Relaxed crystal structures

LaF3 (Pmmn), relaxed in HSE06:
{"group": "Pmmn", "origin": 2, "cell": {"a": 4.011, "b": 5.086, "c": 5.358}, "sites": [["La", "2a", 0.25, 0.25, 0.2539], ["F", "2b", 0.25, 0.75, 0.0644], ["F", "4e", 0.25, 0.0001, 0.6435]]}

Pb2LaF7 (P3m1), relaxed in HSE06:
{"group": "P3m1", "cell": {"a": 4.144, "c": 10.556}, "sites": [["La", "1a", 0, 0, 0], ["Pb", "1b", "1/3", "2/3", 0.3244], ["Pb", "1c", "2/3", "1/3", 0.6566], ["F", "1b", "1/3", "2/3", -0.0008], ["F", "1a", 0, 0, 0.2345], ["F", "1c", "2/3", "1/3", 0.1116], ["F", "1c", "2/3", "1/3", 0.8799], ["F", "1a", 0, 0, 0.7505], ["F", "1c", "2/3", "1/3", 0.4054], ["F", "1b", "1/3", "2/3", 0.5638]]}

Sr2LaF7 (P3m1), relaxed in HSE06:
{"group": "P3m1", "cell": {"a": 4.107, "c": 10.247}, "sites": [["La", "1a", 0, 0, 0], ["Sr", "1b", "1/3", "2/3", 0.3208], ["Sr", "1c", "2/3", "1/3", 0.6514], ["F", "1b", "1/3", "2/3", 0.017], ["F", "1a", 0, 0, 0.2434], ["F", "1c", "2/3", "1/3", 0.1259], ["F", "1c", "2/3", "1/3", 0.8863], ["F", "1a", 0, 0, 0.7496], ["F", "1c", "2/3", "1/3", 0.4123], ["F", "1b", "1/3", "2/3", 0.5716]]}

LaBiF6 (Pm), relaxed in HSE06:
{"group": "Pm", "cell": {"a": 3.914, "b": 7.349, "c": 4.375, "beta": 115.06}, "sites": [["La", "1a", 0, 0, 0], ["Bi", "1b", 0.4666, 0.5, 0.0393], ["F", "1a", 0.304, 0, 0.606], ["F", "1b", 0.2553, 0.5, 0.474], ["F", "2c", 0.5991, 0.1797, 0.1999], ["F", "2c", 0.9519, 0.3258, 0.8618]]}

LaF3 (P63/mmc), relaxed in HSE06:
{"group": "P6_3/mmc", "cell": {"a": 4.163, "c": 7.348}, "sites": [["La", "2c", "1/3", "2/3", 0.25], ["F", "2b", 0, 0, 0.25], ["F", "4f", "1/3", "2/3", 0.5792]]}

LaLuO2F2 (C2/c), relaxed in HSE06:
{"group": "I2/a", "cell": {"a": 5.669, "b": 11.576, "c": 5.553, "beta": 95.49}, "sites": [["La", "4e", 0.25, 0.6367, 0], ["Lu", "4e", 0.25, 0.1655, 0], ["O", "8f", 0.9948, 0.7324, 0.2526], ["F", "8f", 0.0956, 0.4719, 0.25]]}

LaLuO2F2 (P2/c), relaxed in HSE06:
{"group": "P2/c", "cell": {"a": 5.574, "b": 5.777, "c": 5.66, "beta": 95.55}, "sites": [["Lu", "2e", 0, 0.1715, 0.25], ["La", "2f", 0.5, 0.7754, 0.25], ["O", "4g", 0.2424, 0.9661, 0.5049], ["F", "4g", 0.2514, 0.5553, 0.9038]]}

LaLu2O3F3 (Cm), relaxed in HSE06:
{"group": "Im", "cell": {"a": 11.468, "b": 3.892, "c": 5.513, "beta": 88.99}, "sites": [["La", "2a", 0, 0, 0.98], ["Lu", "2a", 0.3293, 0, 0.0578], ["Lu", "2a", 0.6658, 0, 0.9784], ["O", "2a", 0.1598, 0, 0.2753], ["O", "2a", 0.8265, 0, 0.7442], ["O", "2a", 0.508, 0, 0.2349], ["F", "2a", 0.1872, 0, 0.7596], ["F", "2a", 0.8226, 0, 0.2509], ["F", "2a", 0.4833, 0, 0.7653]]}

LaLuO2F2 (P21), relaxed in HSE06:
{"group": "P2_1", "cell": {"a": 5.779, "b": 5.616, "c": 5.658, "beta": 97.94}, "sites": [["Lu", "2a", 0.3138, 0.035, 0.9675], ["La", "2a", 0.293, 0.499, 0.4659], ["F", "2a", 0.0333, 0.3105, 0.0668], ["F", "2a", 0.1066, 0.1199, 0.5932], ["O", "2a", 0.4656, 0.7737, 0.2304], ["O", "2a", 0.481, 0.7658, 0.7558]]}

Pb2LaF7 (Imm2), relaxed in HSE06:
{"group": "Imm2", "cell": {"a": 4.115, "b": 6.077, "c": 12.382}, "sites": [["Pb", "2a", 0, 0, 0], ["Pb", "2a", 0, 0, 0.3482], ["La", "2a", 0, 0, 0.6566], ["F", "2b", 0, 0.5, 0.0205], ["F", "4d", 0, 0.2283, 0.8262], ["F", "4d", 0, 0.2541, 0.1895], ["F", "4d", 0, 0.2768, 0.5181]]}

LaOF (P4/nmm), relaxed in HSE06:
{"group": "P4/nmm", "origin": 2, "cell": {"a": 4.071, "c": 5.83}, "sites": [["La", "2c", 0.25, 0.25, 0.7861], ["O", "2a", 0.75, 0.25, 0], ["F", "2b", 0.75, 0.25, 0.5]]}

LaLuO2F2 (P2/c), relaxed in PBEsol:
{"group": "P2/c", "cell": {"a": 5.532, "b": 5.729, "c": 5.612, "beta": 95.63}, "sites": [["Lu", "2e", 0, 0.1723, 0.25], ["La", "2f", 0.5, 0.7731, 0.25], ["O", "4g", 0.2429, 0.9664, 0.5055], ["F", "4g", 0.2497, 0.553, 0.9066]]}
